Relaxed surfaces of Bi3InO6 (R-3)

Miller indices refer to the conventional cell with roughly a = 10.2 Å, c = 11.1 Å. A slab's termination, or an adsorbate's site, needn't be the most stable one. Unless it was free, the lattice is the bulk crystal's, which may come from another functional.

A (10-11) slab (24 Bi, 8 In and 48 O atoms), relaxed in r2SCAN+rVV10 with the first 26 atoms held:
80
Lattice="6.9128 0 0 1.4204 13.7525 0 0 0 28.122" pbc="T T F"
O 6.669 1.283 11.997
O 7.379 8.159 11.997
Bi 7.069 3.419 12.348
Bi 7.779 10.295 12.348
O 2.914 3.715 12.751
O 3.624 10.591 12.751
O 4.172 0.528 13.332
O 4.882 7.404 13.332
Bi 2.707 5.894 13.67
Bi 3.417 12.77 13.67
O 7.454 5.566 13.887
O 8.164 12.442 13.887
In 6.203 0.787 14.061
In 6.913 7.664 14.061
O 5.662 2.885 14.235
O 6.372 9.761 14.235
Bi 3.496 2.557 14.452
Bi 4.206 9.433 14.452
O 1.321 1.046 14.79
O 2.031 7.923 14.79
O 3.289 4.736 15.371
O 3.999 11.612 15.371
Bi 6.046 5.032 15.774
Bi 6.757 11.908 15.774
O 5.736 0.292 16.125
O 6.446 7.168 16.125
O 4.73 1.592 6.732
In 6.238 0.809 7.682
Bi 3.165 2.595 7.715
O 1.296 1.102 7.908
O 2.433 8.624 8.039
Bi 4.522 8.694 8.144
O 4.788 10.723 8.628
O 4.134 4.284 8.657
Bi 6.399 4.159 8.959
Bi 7.21 10.878 8.986
O 6.79 6.131 9.068
O 6.744 8.87 9.25
O 7.709 13.485 9.399
O 3.56 1.768 9.692
Bi 1.508 7.647 9.732
Bi 1.301 0.823 10.169
O 1.28 3.427 10.286
O 4.157 8.576 10.293
O 1.921 10.452 10.383
In 4.044 10.752 10.636
In 3.359 3.951 10.67
O 5.55 4.017 10.945
O 3.958 12.892 10.886
O 6.273 11.32 10.979
Bi 4.6 0.026 11.145
O 3.267 5.992 11.156
Bi 5.194 6.941 11.221
Bi 1.008 1.51 16.901
O 2.935 2.459 16.966
Bi 1.603 8.425 16.977
O 1.35 10.883 17.143
O 0.652 4.434 17.178
O 3.665 9.311 17.236
In 2.843 4.5 17.452
In 3.579 11.451 17.486
O 5.702 11.751 17.739
O 4.923 5.024 17.836
O 3.466 13.627 17.829
Bi 4.902 7.628 17.953
Bi 4.695 0.804 18.39
O 2.643 6.682 18.43
O 6.827 8.718 18.723
O 7.792 13.333 18.872
O 6.325 2.32 19.054
Bi 7.326 11.325 19.136
Bi 6.717 4.292 19.163
O 2.068 4.166 19.465
O 2.835 11.48 19.494
Bi 3.101 13.509 19.978
O 5.19 13.579 20.083
O 4.906 7.349 20.214
Bi 3.038 5.856 20.407
In 6.878 7.642 20.44
O 1.472 6.859 21.39

A (21-34) slab (30 Bi, 10 In and 60 O atoms), relaxed in r2SCAN+rVV10 with the first 30 atoms held:
100
Lattice="6.9128 0 0 1.4204 22.4791 0 0 0 24.0491" pbc="T T F"
Bi 6.046 16.767 10.277
Bi 1.482 20.292 10.305
O 3.629 21.306 10.319
O 6.743 10.151 10.407
O 1.321 12.671 10.55
O 3.461 5.184 11.409
O 4.952 7.703 11.553
O 2.574 19.028 11.641
Bi 5.649 1.088 11.682
Bi 4.72 20.042 11.655
O 7.536 16.472 11.783
Bi 2.786 7.457 11.86
O 1.493 1.492 11.977
In 5.492 5.652 12.025
In 2.746 16.891 12.025
O 6.669 21.425 11.997
O 2.579 9.812 12.073
O 5.736 12.358 12.052
Bi 1.286 3.847 12.19
O 4.869 17.311 12.266
Bi 5.336 10.216 12.367
Bi 7.685 13.741 12.395
O 2.919 14.755 12.409
O 6.033 3.6 12.496
O 0.611 6.12 12.64
O 4.172 21.112 13.499
O 4.241 1.152 13.642
O 1.864 12.477 13.73
Bi 4.01 13.491 13.744
Bi 6.359 17.016 13.772
Bi 4.355 10.315 7.419
O 2.428 9.572 7.489
Bi 6.949 14.144 7.523
O 0.572 6.872 7.795
O 6.85 12.129 7.887
O 6.085 20.857 7.896
In 2.587 7.531 8.009
Bi 4.002 20.934 7.984
O 2.788 0.603 8.081
O 5.649 3.099 8.11
O 3.019 5.535 8.132
O 2.079 14.38 8.051
Bi 2.656 17.212 8.071
In 6.557 18.858 8.127
Bi 5.178 1.022 8.25
Bi 0.442 4.51 8.198
O 4.69 8.367 8.191
O 7.29 16.888 8.231
O 4.476 18.57 8.337
O 1.808 19.196 8.393
O 4.163 11.55 9.166
Bi 6.369 7.695 9.448
O 5.879 14.295 9.36
Bi 3.869 4.191 9.462
O 1.652 3.311 9.594
O 6.775 0.548 9.708
O 6.078 5.436 9.79
Bi 3.135 13.949 9.776
In 1.943 1.153 9.93
In 6.116 12.166 9.86
O 3.045 16.278 9.946
O 1.992 8.084 9.968
Bi 1.947 10.358 10.052
O 4.166 1.403 10.167
O 6.631 18.875 10.294
O 5.775 14.907 13.755
O 6.819 9.9 13.882
Bi 2.125 0.946 13.997
O 2.08 3.219 14.081
In 2.129 10.151 14.119
O 2.447 17.505 14.103
In 6.289 21.617 14.189
O 4.907 5.868 14.259
O 4.21 10.756 14.341
Bi 2.358 19.834 14.273
O 2.42 7.992 14.455
Bi 4.616 3.609 14.601
Bi 7.116 7.113 14.587
O 6.526 19.488 14.689
O 8.242 22.232 14.883
O 3.685 14.586 15.656
O 1.017 15.213 15.712
Bi 5.806 10.282 15.799
O 5.115 16.895 15.818
O 6.295 2.936 15.858
O 1.053 5.769 15.917
Bi 3.63 6.793 15.851
O 5.336 8.204 15.939
In 5.848 14.925 15.922
In 1.485 3.772 16.04
O 1.284 10.7 15.968
Bi 2.837 16.57 15.978
O 3.413 19.402 15.998
Bi 1.49 12.849 16.066
O 6.321 12.926 16.153
O 5.556 21.653 16.162
O 3.5 4.431 16.254
Bi 5.456 19.638 16.526
Bi 6.63 0.989 16.63
O 1.644 1.732 16.56

A (12-32) slab (24 Bi, 8 In and 48 O atoms), relaxed in r2SCAN+rVV10 with the first 32 atoms held:
80
Lattice="9.2604 0 0 -1.0603 12.3311 0 0 0 25.7498" pbc="T T F"
O 8.85 3.095 10.756
O 5.956 2.653 10.961
O 5.22 8.5 11.042
O 8.308 9.372 11.128
Bi 3.884 10.788 11.369
In 7.67 1.403 11.453
Bi 1.136 4.349 11.538
In 7.14 7.568 11.453
O 5.972 5.765 11.778
O 0.123 0.152 11.945
O -0.201 6.637 11.864
O 5.43 12.041 12.15
O 2.454 2.716 12.203
Bi 4.013 7.099 12.236
O 2.256 8.695 12.277
Bi 2.05 0.421 12.833
Bi 7.6 10.442 12.917
O 7.393 2.168 13.473
Bi 5.637 3.765 13.514
O 7.195 8.147 13.547
O 3.159 11.153 13.6
O 0.266 10.711 13.805
O 0.59 4.227 13.886
O 3.678 5.099 13.972
Bi 8.514 6.514 14.212
In 2.51 3.295 14.297
In 1.979 9.46 14.297
Bi 5.766 0.075 14.381
O 1.342 1.491 14.622
O 4.43 2.363 14.708
O 3.693 8.21 14.788
O 0.8 7.768 14.994
Bi 8.483 6.467 7.641
Bi 5.516 12.275 7.858
O 8.122 4.504 8.003
O 6.991 10.682 8.021
O 4.045 7.201 8.148
O 4.564 1.136 8.286
Bi 0.212 2.583 8.644
O 0.979 6.496 8.691
In 2.241 11.869 8.736
O 1.472 0.757 8.801
Bi 5.422 8.591 8.761
O 0.995 10.26 8.787
In 2.947 5.642 8.857
O 4.27 10.893 8.947
O 4.622 4.336 9.164
O 7.736 0.97 9.313
O 1.932 3.787 9.349
O 7.183 7.152 9.258
Bi -0.782 11.258 9.469
Bi 3.929 2.369 9.991
Bi 6.577 4.541 10.005
Bi 0.983 8.064 10.629
O 2.67 6.33 10.834
O 2.498 12.299 10.836
O 6.979 4.533 14.915
O 6.091 10.895 14.914
Bi 8.667 2.799 15.121
Bi 3.073 6.322 15.745
Bi 5.72 8.494 15.758
Bi 0.111 11.936 16.281
O 7.718 7.076 16.4
O 1.913 9.893 16.437
O 2.466 3.711 16.492
O 5.027 6.527 16.586
O 4.319 12.302 16.802
In 6.702 5.222 16.893
O 8.178 10.106 16.949
O 8.655 0.603 16.963
Bi 4.227 2.272 16.988
In 6.349 11.325 17.014
O 8.67 4.368 17.059
Bi 0.177 8.28 17.106
O 5.085 9.727 17.464
O 5.604 3.662 17.602
O 2.659 0.181 17.729
O 1.528 6.359 17.747
Bi 3.073 10.919 17.892
Bi 1.166 4.396 18.108

A (21-34) slab (48 Bi, 16 In and 96 O atoms), relaxed in r2SCAN+rVV10 with the first 56 atoms held:
160
Lattice="6.9128 0 0 1.4204 22.4791 0 0 0 30.3178" pbc="T T F"
O 2.579 9.812 12.073
Bi 1.286 3.847 12.19
O 4.869 17.311 12.266
Bi 5.336 10.216 12.367
Bi 7.685 13.741 12.395
O 2.919 14.755 12.409
O 6.033 3.6 12.496
O 0.611 6.12 12.64
O 4.172 21.112 13.499
O 4.241 1.152 13.642
O 1.864 12.477 13.73
Bi 4.01 13.491 13.744
Bi 6.359 17.016 13.772
Bi 2.075 0.906 13.949
O 6.826 9.921 13.873
O 5.026 5.807 14.142
In 2.036 10.34 14.114
O 5.959 14.874 14.087
O 2.203 17.42 14.066
In 6.203 21.58 14.114
O 1.869 3.261 14.162
Bi 1.997 19.775 14.279
O 4.159 10.76 14.355
Bi 4.626 3.665 14.456
Bi 6.975 7.19 14.484
O 2.208 8.204 14.498
O 6.743 19.528 14.586
O 8.234 22.048 14.73
O 3.461 14.561 15.588
O 4.952 17.08 15.732
O 1.154 5.926 15.82
Bi 3.3 6.94 15.834
Bi 5.649 10.464 15.861
O 6.116 3.37 15.962
Bi 2.786 16.834 16.039
In 1.326 3.789 16.204
O 5.249 8.323 16.176
O 1.493 10.869 16.156
In 5.492 15.029 16.204
O 5.736 21.735 16.231
O 2.579 19.189 16.252
O 3.449 4.209 16.445
Bi 1.286 13.224 16.369
Bi 5.336 19.593 16.546
Bi 6.264 0.639 16.574
O 1.498 1.653 16.588
O 6.033 12.977 16.675
O 7.524 15.497 16.819
O 2.751 8.009 17.678
O 4.241 10.529 17.822
Bi 2.59 0.389 17.923
O 1.864 21.854 17.909
Bi 4.938 3.913 17.951
Bi 2.075 10.283 18.128
O 6.826 19.298 18.052
O 0.783 4.317 18.245
Bi 4.484 10.259 7.448
O 2.573 9.479 7.539
Bi 7.116 14.158 7.499
O 6.988 12.143 7.874
Bi 3.996 20.877 7.904
O 2.845 0.625 8.019
O 3.286 5.513 8.025
O 0.708 6.836 7.95
O 2.224 14.389 8.03
O 6.103 20.854 7.959
In 2.745 7.468 8.122
Bi 2.66 17.244 8.105
Bi 5.137 0.931 8.244
O 5.595 3.075 8.163
Bi 0.393 4.423 8.212
In 6.563 18.846 8.198
O 4.864 8.355 8.301
O 7.278 16.86 8.321
O 4.482 18.582 8.264
O 1.787 19.201 8.451
O 4.269 11.542 9.14
O 6.146 14.329 9.38
Bi 3.91 4.185 9.459
Bi 6.507 7.663 9.546
O 1.607 3.273 9.575
O 6.802 0.513 9.745
O 6.07 5.379 9.81
In 6.223 12.169 9.815
Bi 3.223 13.958 9.799
In 1.978 1.093 9.877
O 3.058 16.307 9.97
O 3.744 21.198 10.034
O 2.144 8.066 10.07
Bi 2.037 10.334 10.066
O 4.194 1.313 10.183
Bi 6.08 16.589 10.275
O 6.82 10.171 10.397
O 6.615 18.83 10.368
Bi 1.366 20.292 10.428
O 1.551 12.792 10.574
O 3.514 5.335 11.363
Bi 4.724 19.947 11.621
Bi 5.72 1.083 11.673
O 2.593 19.028 11.663
O 4.997 7.758 11.799
O 7.541 16.347 11.809
O 1.528 1.477 11.942
O 5.78 12.401 11.904
In 5.514 5.668 12.002
Bi 2.835 7.468 12.037
In 2.743 16.884 12.042
O 6.75 21.382 12.019
Bi 0.527 6.662 18.281
In 4.761 8.461 18.316
O 4.945 15.226 18.299
In 2.039 19.724 18.276
O 4.495 1.729 18.414
O 1.834 12.653 18.376
O 5.278 6.371 18.519
O 4.154 20.262 18.509
Bi 4.554 13.047 18.645
Bi 6.971 16.662 18.697
O 2.189 17.581 18.655
O 6.761 8.795 18.955
O 1.811 1.337 19.744
O 3.455 3.959 19.921
Bi 3.416 16.317 19.89
O 5.081 17.778 19.95
Bi 5.615 20.019 20.042
O 6.08 12.817 20.135
O 1.218 6.063 20.247
Bi 1.324 3.796 20.252
O 1.038 15.411 20.284
O 1.724 20.302 20.347
In 1.384 13.036 20.441
Bi 0.139 0.171 20.519
In 4.051 1.961 20.503
O 4.204 8.75 20.508
O 3.473 13.617 20.573
O 1.755 10.857 20.743
Bi 3.768 6.466 20.772
Bi 6.364 9.945 20.859
O 5.549 22.28 20.938
O 6.006 2.587 21.178
O 2.996 17.408 21.867
O 5.41 5.775 22.017
O 4.417 19.749 21.997
Bi 2.969 9.707 22.106
Bi 5.138 13.199 22.073
In 5.132 17.762 22.12
O 7.213 18.027 22.054
In 0.617 6.662 22.196
O 4.68 11.054 22.155
Bi 2.123 19.365 22.213
O 6.989 8.617 22.292
O 7.429 13.505 22.299
O 2.558 22.22 22.288
O 3.287 1.987 22.444
O 2.654 7.294 22.367
Bi 7.699 15.732 22.414
O 5.592 15.755 22.359
O 0.789 4.651 22.779
Bi 4.579 22.45 22.819
Bi 5.791 3.87 22.87
